Relaxed structures: In0.625Al0.25Ga0.125As/In0.5Al0.5As0.25P0.75 on InP(001)

Each layer is strained to the substrate's lattice, and an alloy is one quasirandom cell.

Bulk In0.5Al0.5As0.25P0.75, strained in its (001) plane (8 Al, 4 As, 8 In and 12 P atoms), relaxed in r2SCAN+rVV10:
32
Lattice="8.3226 0 0 0 8.3226 0 0 0 11.0575" pbc="T T T"
Al 8.29 4.197 0.732
In 8.28 8.28 0.749
Al 4.19 4.196 0.813
Al 4.195 8.285 0.833
P 2.062 4.282 1.976
P 6.26 4.168 2.085
P 2.169 8.206 2.09
P 6.148 8.313 2.199
In 2.076 2.115 3.382
Al 6.258 2.103 3.375
Al 2.105 6.208 3.398
Al 6.224 6.215 3.4
P 8.319 6.25 4.588
P 8.209 2.07 4.707
P 4.173 6.138 4.702
As 4.285 2.178 4.828
In 8.243 4.2 6.102
In 8.284 8.282 6.14
Al 4.239 4.244 6.16
In 4.197 8.242 6.202
As 2.168 4.17 7.471
P 6.15 4.287 7.594
P 2.057 8.317 7.587
P 6.265 8.212 7.705
In 2.071 2.08 9.038
In 6.245 2.119 9.01
Al 6.264 6.216 9.011
In 2.064 6.245 9.05
P 8.205 6.13 10.389
P 8.314 2.185 10.502
As 4.281 6.247 10.489
As 4.165 2.073 10.61

A superlattice of the two layers (21 Al, 29 As, 4 Ga, 23 In and 19 P atoms), relaxed in r2SCAN:
96
Lattice="8.3226 0 0 0 8.3226 0 0 0 34.4918" pbc="T T T"
Ga 4.187 4.239 0.741
Al 8.285 4.198 0.68
In 4.192 8.242 0.706
In 8.28 8.287 0.68
As 2.061 4.253 2.064
As 6.256 4.191 2.17
As 2.068 8.231 2.217
As 6.245 8.311 2.328
In 2.078 2.118 3.637
Al 6.239 2.116 3.609
Ga 2.067 6.208 3.6
Al 6.248 6.219 3.63
As 4.155 6.23 4.975
As 8.322 6.23 4.993
As 4.277 2.088 5.09
As 8.201 2.088 5.09
In 4.197 4.197 6.637
In 8.284 4.193 6.642
In 4.195 8.282 6.645
In 8.285 8.287 6.651
As 2.08 0.004 8.207
As 2.08 4.16 8.161
As 6.24 4.272 8.278
As 6.24 8.214 8.323
In 2.081 2.11 9.78
In 6.246 2.108 9.78
In 2.079 6.216 9.776
Al 6.246 6.213 9.775
As 8.212 6.146 11.268
As 4.273 6.159 11.255
As 0.003 2.173 11.386
As 4.163 2.166 11.372
Ga 4.202 4.199 12.768
Al 8.292 4.196 12.792
In 4.204 8.288 12.815
In 8.286 8.286 12.817
As 2.1 4.273 14.122
As 6.232 4.159 14.242
As 2.086 8.213 14.339
As 6.245 0.011 14.462
In 2.109 2.141 15.7
Al 6.224 2.137 15.745
Ga 2.115 6.182 15.709
Al 6.226 6.193 15.7
As 8.317 6.115 17.035
As 4.186 6.216 17.134
As 4.253 2.096 17.245
As 8.241 2.196 17.163
In 8.304 8.273 18.548
Al 4.192 4.19 18.579
Al 8.304 4.202 18.58
Al 4.19 8.286 18.563
P 2.088 4.264 19.807
P 6.247 4.187 19.903
P 2.197 8.218 19.895
P 6.135 8.299 19.976
In 2.093 2.107 21.235
Al 6.251 2.096 21.19
Al 2.122 6.213 21.221
Al 6.216 6.225 21.236
P 0.002 6.253 22.429
P 8.203 2.068 22.545
P 4.175 6.142 22.565
As 4.299 2.177 22.69
Al 4.243 4.246 24.037
In 8.244 4.2 23.968
In 8.283 8.282 24.008
In 4.196 8.244 24.082
As 2.168 4.171 25.367
P 6.151 4.288 25.489
P 2.054 8.318 25.479
P 6.266 8.211 25.596
In 6.238 2.114 26.928
Al 6.261 6.222 26.923
In 2.073 2.077 26.953
In 2.066 6.249 26.966
P 8.201 6.136 28.316
P 8.311 2.18 28.43
As 4.283 6.26 28.434
As 4.162 2.061 28.555
Al 8.284 4.198 29.722
Al 4.186 4.196 29.817
In 8.272 8.28 29.763
Al 4.196 8.284 29.889
P 2.052 4.289 30.979
P 6.261 4.165 31.094
P 2.146 8.199 31.147
P 6.165 8.318 31.276
In 2.04 2.138 32.413
Al 6.276 2.139 32.453
Al 2.077 6.182 32.456
Al 6.237 6.181 32.46
P 4.169 6.116 33.736
P 8.307 6.135 33.728
P 8.222 2.185 33.839
As 4.247 2.194 33.852
